Relaxed point defects in Nb5N6 (P63/mcm)

Each is one defect in a periodic cell, named by the atoms that it adds and removes. Nearby atoms may have rearranged, and its site needn't be the most stable one. Unless it was free, the lattice is the bulk crystal's, which may come from another functional.

Au in place of one Nb atom (AuN48Nb39), relaxed in PBEsol:
88
Lattice="0 0 10.3118 10.3631 0 0 -5.1815 8.9747 0" pbc="T T T"
Nb 2.472 1.568 0.001
Nb 7.897 1.567 0.001
Au 0.003 2.993 0.002
Nb 5.185 2.951 0.001
Nb 0.002 5.844 0
Nb 5.185 5.985 0.001
Nb -2.551 7.502 0.001
Nb 2.557 7.502 0.001
N 3.422 0.002 1.262
N 8.617 0.014 1.26
N 6.066 1.527 1.262
N 3.458 2.968 1.26
N 6.004 4.483 1.26
N -1.703 5.998 1.26
N 3.474 6.026 1.26
N -4.288 7.445 1.26
N 0.884 7.45 1.262
N 0.967 1.445 1.365
N 8.544 2.932 1.364
N 0.861 4.602 1.364
Nb 6.867 0.013 2.581
Nb -0.836 1.456 2.599
Nb 4.334 1.453 2.581
Nb 1.753 3.035 2.599
Nb 6.887 3.027 2.62
Nb -0.908 4.488 2.599
Nb 4.272 4.491 2.581
Nb -3.429 5.941 2.582
Nb 1.771 5.989 2.619
Nb -0.829 7.514 2.581
Nb 4.347 7.522 2.582
Nb -3.468 8.938 2.62
N 8.614 0.002 3.901
N 0.883 1.504 3.905
N 6.041 1.51 3.908
N 3.47 2.971 3.901
N 8.637 2.976 3.905
N 0.853 4.5 3.905
N 6.005 4.497 3.902
N -1.712 6.007 3.901
N 3.485 6.017 3.902
N 6.062 7.439 3.903
N 0.881 7.481 3.908
N -1.731 8.963 3.908
Nb 2.584 1.503 5.158
Nb 7.786 1.504 5.157
Nb 0.003 2.993 5.157
Nb 5.184 2.98 5.157
Nb 0.003 5.973 5.156
Nb 5.184 5.984 5.157
Nb -2.577 7.487 5.157
Nb 2.583 7.487 5.157
N 1.755 0.001 6.413
N 4.328 1.509 6.406
N 9.486 1.504 6.409
N 1.732 2.976 6.409
N 6.899 2.971 6.412
N -0.847 4.5 6.408
N 4.363 4.497 6.411
N 1.717 6.007 6.413
N 6.883 6.017 6.411
N 4.307 7.44 6.411
N -0.875 7.481 6.406
N 1.737 8.964 6.406
Nb 3.502 0.013 7.733
Nb 0.842 1.456 7.715
Nb 6.035 1.453 7.732
Nb -1.748 3.035 7.715
Nb 3.482 3.027 7.694
Nb 0.914 4.488 7.715
Nb 6.097 4.491 7.732
Nb 3.435 5.941 7.732
Nb -1.766 5.99 7.694
Nb -4.342 7.521 7.732
Nb 0.834 7.514 7.733
Nb 3.474 8.938 7.694
N 9.403 1.446 8.949
N 1.825 2.933 8.949
N -0.856 4.601 8.949
N 1.752 0.014 9.054
N 6.947 0.002 9.052
N 4.303 1.528 9.052
N 6.911 2.968 9.054
N 4.365 4.483 9.054
N -3.469 6.025 9.053
N 1.708 5.998 9.054
N -0.878 7.45 9.052
N 4.294 7.445 9.054

Au in place of one N atom (AuN47Nb40), relaxed in PBEsol:
88
Lattice="0 0 10.3118 10.3631 0 0 -5.1815 8.9747 0" pbc="T T T"
Nb 7.799 1.51 0.02
Nb 0.016 3.001 0.005
Nb 5.183 2.974 0.025
Nb 0.001 6.004 0.025
Nb 5.197 5.977 0.005
Nb 2.618 7.468 0.02
N 0.889 1.519 1.246
N -4.292 7.459 1.246
N 3.438 0.002 1.265
N 8.618 0.002 1.274
N 6.074 1.514 1.278
N -1.708 2.978 1.275
N 3.479 2.958 1.258
N 0.853 4.499 1.264
N 6.034 4.479 1.264
N -1.703 6.02 1.258
N 3.474 6 1.275
N 0.893 7.464 1.278
Nb 1.702 0.002 2.548
Nb 1.763 3.037 2.547
Nb -3.418 5.941 2.547
Nb 6.885 0.002 2.594
Nb -0.834 1.468 2.574
Nb 4.353 1.458 2.582
Nb 6.941 3.029 2.59
Nb -0.884 4.483 2.576
Nb 4.297 4.495 2.576
Nb 1.759 5.949 2.59
Nb -0.828 7.519 2.582
Nb 4.347 7.51 2.574
N 0.892 1.575 3.847
N 6.073 7.404 3.847
N 3.435 0.002 3.9
N 8.63 0.002 3.914
N 6.067 1.519 3.898
N -1.697 2.98 3.905
N 3.496 2.998 3.861
N 0.856 4.492 3.885
N 6.037 4.486 3.885
N -1.685 5.98 3.861
N 3.485 5.998 3.905
N 0.886 7.459 3.898
Nb 2.728 1.59 5.132
Nb 0.031 3.048 5.149
Nb 5.212 5.93 5.149
Nb -2.454 7.388 5.133
Nb 7.761 1.517 5.156
Nb 5.191 2.985 5.186
Nb 0.01 5.992 5.186
Nb 2.58 7.461 5.156
Au 0.719 0.001 5.69
N 6.969 0.002 6.436
N 4.338 1.493 6.449
N 9.445 1.574 6.447
N 1.717 2.964 6.448
N 6.911 2.97 6.447
N -0.826 4.491 6.443
N 4.356 4.486 6.443
N -3.464 6.013 6.448
N 1.729 6.008 6.447
N 4.263 7.404 6.447
N -0.844 7.485 6.449
Nb 3.547 0.002 7.722
Nb 3.447 3.019 7.746
Nb -1.734 5.959 7.746
Nb 8.683 0.002 7.784
Nb 0.818 1.538 7.839
Nb 6.05 1.462 7.753
Nb -1.75 3.045 7.765
Nb 0.919 4.502 7.756
Nb 6.101 4.476 7.756
Nb 3.432 5.933 7.765
Nb 5.999 7.44 7.839
Nb 0.868 7.516 7.753
N 1.741 0.002 8.975
N 6.955 0.002 9.07
N 4.328 1.51 9.066
N 9.472 1.518 9.084
N 1.747 3.02 9.091
N 6.909 2.967 9.076
N -0.826 4.507 9.068
N 4.356 4.471 9.068
N -3.434 5.958 9.091
N 1.727 6.011 9.076
N -0.853 7.467 9.066
N 4.29 7.46 9.084
Nb 2.598 1.467 10.267
Nb -2.583 7.511 10.267
